Relaxed structures from a DFT study of these cases:
- an O vacancy with added 2 F near the interface of orthorhombic Hf0.5Zr0.5O2(100) on amorphous SiO2
- an O vacancy near the interface of orthorhombic Hf0.5Zr0.5O2(100) on amorphous SiO2

They can include metastable forms and reference structures, such as a clean host or a free molecule. Learned potentials proposed many of the starting structures, and made any amorphous part.

A periodic cell (F2Hf25O173Si37Zr25), relaxed in r2SCAN:
262
Lattice="11.3069 0 0 0.0483 11.343 0 0 0 25.8547" pbc="T T T"
O 11.179 10.29 0.022
O 6.725 1.078 0.127
O 2.854 6.02 0.198
O 4.927 7.665 0.224
O 7.25 8.848 0.227
O 9.305 1.89 0.26
O 0.314 6.782 0.319
O 4.881 4.136 0.373
O 2.442 10.937 0.363
Zr 2.421 1.861 0.933
Zr 9.104 4.129 0.918
Hf 1.073 4.971 0.917
Hf 3.551 9.321 1.059
Zr 11.293 8.622 1.169
Zr 6.836 10.706 1.241
Hf 5.913 2.792 1.325
Zr 4.647 5.849 1.291
Hf 10.464 0.628 1.419
Hf 8.231 7.419 1.381
O 4.256 1.611 1.743
O 8.801 10.752 1.71
O 10.905 3.693 1.804
O 6.597 6.22 1.84
O 1.852 8.462 1.877
O 0.942 1.11 2.441
O 7.69 3.337 2.398
O 2.026 3.445 2.408
O 5.322 10.103 2.371
O 9.916 7.941 2.54
O 8.9 5.626 2.563
O 4.157 7.945 2.649
O 6.489 1.041 2.71
O 3.24 5.613 2.686
O 11.037 10.252 2.672
O 0.712 6.13 2.926
O 7.49 8.7 2.937
O 5.297 4.043 2.976
O 3.015 10.738 2.989
O 9.789 1.636 3.089
Zr 4.601 0.533 3.589
Zr 0.269 2.875 3.598
Zr 7.068 5.137 3.628
Zr 2.423 7.347 3.612
Zr 9.273 9.716 3.705
Hf 5.658 8.614 3.933
Hf 7.951 1.835 3.99
Hf 3.436 4.102 4.013
Hf 10.315 6.318 3.996
Hf 1.263 10.904 3.958
O 3.488 2.014 4.412
O 5.836 6.555 4.448
O 10.336 4.256 4.497
O 1.259 8.818 4.5
O 8.098 11.128 4.486
O 0.507 1.307 5.009
O 7.306 3.581 5.041
O 9.583 8.115 5.034
O 5.073 10.359 4.984
O 2.751 5.84 5.132
O 1.681 3.584 5.218
O 8.479 5.851 5.205
O 3.952 8.099 5.245
O 6.183 1.327 5.292
O 10.73 10.404 5.268
O 6.98 8.839 5.637
O 9.169 2.037 5.745
O 4.699 4.29 5.689
O 0.185 6.545 5.71
O 2.493 11.12 5.66
Zr 2.315 1.829 6.263
Zr 9.116 4.105 6.283
Zr 4.596 6.37 6.262
Zr 0.074 8.658 6.273
Zr 6.863 10.924 6.258
Hf 10.371 0.657 6.597
Hf 5.887 2.91 6.637
Hf 8.138 7.461 6.565
Hf 3.656 9.714 6.566
Hf 1.376 5.167 6.653
O 4.151 1.798 7.124
O 6.443 6.28 7.101
O 1.921 8.602 7.148
O 8.704 10.843 7.115
O 10.953 4.02 7.164
O 0.831 1.172 7.581
O 9.903 7.973 7.626
O 5.403 10.261 7.579
O 7.644 3.466 7.717
O 3.16 5.704 7.699
O 8.779 5.715 7.832
O 4.278 8.017 7.848
O 6.518 1.22 7.929
O 2.003 3.445 7.921
O 11.048 10.255 7.868
O 7.535 8.591 8.291
O 3.053 10.9 8.258
O 9.777 1.769 8.422
O 5.267 4.019 8.39
O 0.769 6.325 8.351
Zr 4.728 0.7 8.913
Zr 0.192 2.909 8.942
Zr 6.953 5.257 8.92
Zr 2.535 7.479 8.87
Zr 9.196 9.817 8.893
Hf 10.2 6.419 9.147
Hf 1.261 10.894 9.14
Hf 5.733 8.728 9.229
Hf 7.939 1.952 9.34
Hf 3.458 4.13 9.314
O 5.676 6.637 9.675
O 1.302 8.871 9.742
O 10.299 4.366 9.811
O 8.104 11.284 9.773
O 3.575 2.11 9.882
O 0.679 1.244 10.105
O 5.224 10.492 10.11
O 9.652 8.174 10.205
O 2.745 5.899 10.278
O 7.343 3.748 10.427
O 8.43 6.037 10.424
O 10.643 10.435 10.462
O 6.146 1.547 10.596
O 1.624 3.608 10.6
O 3.895 8.289 10.578
O 7.012 8.943 10.889
O 2.678 11.059 10.884
O 11.323 6.545 11.024
O 4.685 4.355 11.055
O 9.171 2.198 11.197
Zr 2.276 1.651 11.449
Zr 0.076 8.604 11.363
Zr 9.076 4.332 11.522
Zr 4.483 6.478 11.472
Zr 6.678 11.024 11.571
Hf 10.072 0.475 11.863
Hf 1.298 5.275 11.864
Hf 8.248 7.682 11.861
Hf 5.949 3.124 12.114
O 6.419 6.457 12.169
F 1.937 7.962 12.226
Hf 3.3 9.635 12.268
F 1.031 10.128 12.33
O 8.394 11.035 12.353
O 10.902 4.021 12.533
O 0.453 1.576 12.57
O 9.881 8.694 12.809
O 3.056 5.827 12.873
O 3.457 1.129 13.012
O 8.854 5.96 13.03
O 5.06 10.476 12.976
O 6.101 1.312 13.11
O 7.517 3.932 13.222
O 4.622 7.808 13.203
O 1.963 3.416 13.275
Si 0.376 2.923 13.425
O 7.285 8.4 13.519
O 4.614 3.508 13.614
Si 6.121 7.327 13.582
O 10.431 11.145 13.724
Si 4.788 0.586 13.756
O 0.814 5.907 13.763
Si 7.875 5.27 14.164
Si 10.209 9.635 14.161
O 2.751 9.832 14.165
Si 2.284 6.15 14.348
Si 3.228 3.583 14.404
O 6.545 6.13 14.636
O 0.274 8.942 14.706
O 11.142 2.691 14.878
O 2.925 4.945 15.222
O 2.447 7.485 15.2
Si 1.831 8.986 15.172
O 9.064 9.49 15.288
O 4.781 0.697 15.387
O 2.9 2.407 15.476
O 8.722 5.039 15.517
O 0.454 0.289 16.053
Si 11.113 1.747 16.189
Si 4.127 1.848 16.366
O 9.546 1.57 16.553
O 5.087 3.161 16.563
O 9.651 7.319 16.597
O 1.786 9.52 16.715
Si 9.449 5.737 16.801
Si 9.241 8.88 16.765
O 10.815 4.927 17.099
Si 0.586 10.488 17.206
O 0.577 2.58 17.345
O 7.529 3.047 17.323
O 10.48 9.694 17.451
O 7.828 9.038 17.579
Si 8.716 2.1 17.83
Si 6.077 3.554 17.783
O 3.697 1.381 17.863
Si 11.091 3.725 18.163
O 6.132 5.121 18.22
O 8.656 5.542 18.181
O 8.087 0.837 18.608
O 0.917 11.284 18.574
O 9.741 2.994 18.727
Si 7.085 8.845 19.022
O 5.605 2.686 19.062
Si 7.369 5.759 19.097
O 5.462 8.981 19.22
Si 4.272 1.813 19.339
O 0.648 4.246 19.396
O 7.332 7.319 19.468
O 1.195 6.851 19.691
Si 8.426 0.046 19.975
O 7.745 9.948 20.01
Si 0.295 10.912 20.017
O 4.706 0.491 20.137
O 0.496 9.33 20.136
O 10.047 11.218 20.099
O 3.311 2.647 20.364
Si 1.138 5.388 20.39
O 3.04 8.665 20.351
O 7.516 4.968 20.493
Si 1.51 8.182 20.568
Si 4.635 8.728 20.613
O 2.63 5.091 20.902
O 0.956 0.425 21.164
O 7.972 0.971 21.197
O 5.081 4.368 21.176
Si 3.574 3.898 21.399
O 5.124 7.383 21.37
Si 4.668 0.113 21.716
Si 6.566 4.581 21.739
O 0.186 5.462 21.703
O 4.972 9.874 21.709
O 1.109 7.878 22.112
O 3.254 0.446 22.36
Si 7.225 1.62 22.436
O 7.128 3.218 22.367
Si 1.683 0.66 22.566
O 5.769 0.939 22.561
Si 0.458 6.581 22.849
O 6.475 5.747 22.863
Si 5.432 6.988 22.912
O 3.383 3.662 22.998
O 1.383 2.143 23.143
O 4.067 6.646 23.691
O 10.394 6.781 23.672
O 6.144 8.204 23.736
O 1.233 10.921 23.673
O 8.113 1.346 23.77
O 1.597 6.17 23.904
Si 2.509 2.859 24.108
Si 2.804 6.939 24.691
O 3.309 1.743 24.944
O 2.629 8.475 25.163
Si 5.862 8.683 25.237
Si 7.933 1.9 25.254
Si 10.175 6.457 25.259
Si 1.136 11.115 25.255
O 1.873 3.6 25.459
O 10.671 4.802 25.492
O 7.442 3.408 25.599
O 5.193 10.113 25.606
O 0.59 1.244 25.768
O 8.63 5.915 25.801
O 9.676 8.009 25.837

A periodic cell (F2Hf25O173Si37Zr25), relaxed in HSE06:
262
Lattice="11.3069 0 0 0.0483 11.343 0 0 0 25.8547" pbc="T T T"
O 9.687 7.994 0.003
O 11.199 10.264 0.051
O 6.743 1.072 0.155
O 2.87 6.006 0.193
O 4.945 7.658 0.241
O 7.263 8.852 0.241
O 9.315 1.891 0.267
O 0.33 6.781 0.325
O 4.914 4.156 0.387
O 2.452 10.934 0.372
Zr 2.414 1.843 0.945
Zr 9.112 4.127 0.935
Hf 1.084 4.969 0.936
Hf 3.558 9.313 1.066
Zr 11.296 8.6 1.194
Hf 5.918 2.795 1.339
Zr 4.653 5.848 1.302
Zr 6.839 10.699 1.261
Hf 10.461 0.613 1.428
Hf 8.231 7.412 1.392
O 8.794 10.759 1.732
O 4.246 1.635 1.762
O 10.903 3.719 1.832
O 6.593 6.228 1.867
O 1.853 8.476 1.893
O 0.933 1.107 2.445
O 7.689 3.342 2.409
O 2.015 3.432 2.421
O 5.324 10.105 2.382
O 8.891 5.625 2.579
O 9.909 7.941 2.552
O 6.479 1.04 2.723
O 3.228 5.61 2.677
O 4.151 7.944 2.66
O 11.026 10.243 2.687
O 0.715 6.16 2.932
O 7.494 8.716 2.939
O 5.301 4.065 2.98
O 3.019 10.761 2.994
O 9.795 1.647 3.089
Zr 4.594 0.531 3.589
Zr 0.261 2.866 3.603
Zr 7.065 5.137 3.637
Zr 2.421 7.343 3.614
Zr 9.268 9.71 3.714
Hf 5.66 8.613 3.942
Hf 7.953 1.833 3.998
Hf 3.436 4.1 4.013
Hf 10.314 6.315 4.007
Hf 1.263 10.898 3.963
O 3.514 2.019 4.431
O 10.357 4.263 4.513
O 5.853 6.561 4.464
O 1.28 8.82 4.515
O 8.12 11.133 4.501
O 0.516 1.303 5.004
O 7.314 3.584 5.041
O 9.588 8.116 5.038
O 5.079 10.365 4.983
O 2.759 5.84 5.125
O 1.689 3.575 5.22
O 8.487 5.845 5.213
O 6.207 1.322 5.308
O 3.967 8.094 5.254
O 10.739 10.395 5.276
O 6.994 8.856 5.633
O 9.185 2.054 5.739
O 4.709 4.305 5.685
O 0.198 6.561 5.707
O 2.505 11.132 5.654
Zr 2.318 1.824 6.257
Zr 9.117 4.104 6.283
Zr 4.598 6.366 6.261
Zr 0.077 8.654 6.274
Zr 6.867 10.919 6.258
Hf 10.369 0.656 6.596
Hf 5.885 2.912 6.638
Hf 1.377 5.167 6.648
Hf 8.138 7.464 6.569
Hf 3.656 9.715 6.565
O 4.145 1.819 7.135
O 6.436 6.303 7.11
O 8.696 10.863 7.132
O 10.948 4.044 7.172
O 1.915 8.626 7.158
O 0.829 1.181 7.563
O 9.905 7.978 7.622
O 5.404 10.269 7.57
O 7.642 3.475 7.708
O 3.158 5.715 7.688
O 8.769 5.722 7.83
O 6.507 1.226 7.938
O 1.996 3.453 7.919
O 4.267 8.026 7.853
O 11.037 10.263 7.871
O 3.06 10.921 8.244
O 0.777 6.34 8.341
O 7.544 8.614 8.286
O 9.786 1.792 8.412
O 5.272 4.04 8.382
Zr 4.722 0.704 8.904
Zr 0.193 2.913 8.927
Zr 6.95 5.262 8.912
Zr 2.531 7.479 8.861
Zr 9.201 9.82 8.891
Hf 10.204 6.417 9.141
Hf 1.268 10.893 9.13
Hf 5.735 8.733 9.225
Hf 7.94 1.957 9.335
Hf 3.459 4.128 9.311
O 5.692 6.648 9.674
O 1.308 8.872 9.74
O 10.314 4.371 9.813
O 8.15 11.297 9.799
O 3.596 2.113 9.899
O 0.704 1.257 10.069
O 5.237 10.506 10.09
O 9.658 8.179 10.194
O 2.756 5.904 10.264
O 7.347 3.759 10.409
O 8.44 6.035 10.412
O 10.656 10.437 10.47
O 6.165 1.548 10.589
O 1.637 3.608 10.592
O 3.903 8.29 10.572
O 7.02 8.965 10.883
O 2.672 11.065 10.865
O 4.697 4.375 11.04
O 11.331 6.557 11.007
O 9.162 2.219 11.186
Zr 0.078 8.604 11.348
Zr 2.261 1.646 11.431
Zr 9.074 4.333 11.506
Zr 4.484 6.483 11.458
Zr 6.663 11.032 11.567
Hf 8.242 7.68 11.846
Hf 10.022 0.472 11.852
Hf 1.297 5.275 11.852
Hf 5.944 3.127 12.095
O 6.417 6.463 12.152
F 1.934 7.944 12.201
Hf 3.278 9.63 12.261
F 1.066 10.097 12.323
O 8.35 11.078 12.391
O 0.424 1.582 12.526
O 10.895 4.028 12.521
O 9.883 8.684 12.791
O 3.058 5.822 12.857
O 3.413 1.104 13.006
O 8.847 5.952 13.008
O 5.043 10.48 12.952
O 6.059 1.314 13.086
O 7.512 3.933 13.201
O 4.623 7.796 13.187
O 1.947 3.403 13.265
Si 0.36 2.916 13.401
O 7.285 8.39 13.506
O 4.591 3.489 13.583
Si 6.119 7.322 13.566
Si 4.756 0.584 13.739
O 0.823 5.9 13.746
O 10.445 11.117 13.686
Si 7.869 5.27 14.143
Si 10.213 9.618 14.145
O 2.757 9.804 14.168
Si 2.289 6.143 14.332
Si 3.217 3.573 14.385
O 6.537 6.123 14.613
O 0.273 8.928 14.698
O 11.127 2.668 14.851
O 2.927 4.937 15.201
O 2.436 7.469 15.2
Si 1.827 8.973 15.172
O 9.068 9.485 15.271
O 4.764 0.69 15.369
O 2.9 2.408 15.468
O 8.712 5.05 15.499
O 0.431 0.294 16.058
Si 11.099 1.755 16.181
Si 4.122 1.841 16.354
O 9.536 1.586 16.553
O 5.093 3.141 16.552
O 9.624 7.322 16.601
O 1.767 9.522 16.707
Si 9.428 5.741 16.79
Si 9.227 8.885 16.752
O 10.797 4.942 17.093
Si 0.568 10.488 17.202
O 0.564 2.602 17.323
O 7.52 3.032 17.344
O 10.466 9.692 17.441
O 7.814 9.057 17.561
Si 8.721 2.104 17.842
Si 6.065 3.542 17.781
O 3.689 1.38 17.852
Si 11.085 3.742 18.152
O 6.111 5.109 18.21
O 8.629 5.531 18.162
O 8.122 0.838 18.634
O 0.891 11.285 18.572
O 9.746 3.005 18.724
Si 7.08 8.851 19.006
O 5.58 2.683 19.058
Si 7.346 5.758 19.078
O 5.461 8.991 19.226
Si 4.252 1.81 19.331
O 0.642 4.261 19.383
O 7.317 7.32 19.428
O 1.22 6.845 19.698
Si 8.441 0.031 19.993
O 7.754 9.938 19.998
Si 0.302 10.897 20.022
O 4.674 0.489 20.134
O 0.522 9.32 20.113
O 10.056 11.187 20.142
O 3.3 2.642 20.363
Si 1.144 5.385 20.392
O 3.054 8.656 20.379
O 7.488 4.984 20.482
Si 1.523 8.175 20.573
Si 4.648 8.736 20.624
O 2.63 5.072 20.903
O 0.971 0.396 21.175
O 7.981 0.943 21.22
O 5.075 4.338 21.214
Si 3.563 3.879 21.41
O 5.149 7.4 21.385
Si 4.663 0.124 21.715
Si 6.567 4.579 21.741
O 0.195 5.466 21.705
O 4.984 9.89 21.711
O 1.088 7.886 22.108
O 7.163 3.222 22.349
O 3.255 0.438 22.381
Si 7.23 1.624 22.438
O 5.761 0.97 22.538
Si 1.682 0.635 22.582
O 6.482 5.745 22.862
Si 0.46 6.585 22.853
Si 5.449 6.992 22.923
O 3.345 3.641 23.003
O 1.367 2.111 23.167
O 4.085 6.654 23.698
O 10.402 6.765 23.688
O 1.237 10.897 23.691
O 8.095 1.349 23.785
O 6.161 8.2 23.756
O 1.611 6.193 23.899
Si 2.488 2.839 24.124
Si 2.821 6.937 24.697
O 3.298 1.739 24.965
O 2.658 8.467 25.181
Si 7.939 1.898 25.272
Si 10.188 6.449 25.276
Si 5.876 8.678 25.254
Si 1.143 11.096 25.271
O 1.861 3.58 25.48
O 10.677 4.801 25.521
O 7.454 3.402 25.623
O 5.21 10.104 25.628
O 0.59 1.22 25.782
O 8.643 5.905 25.825
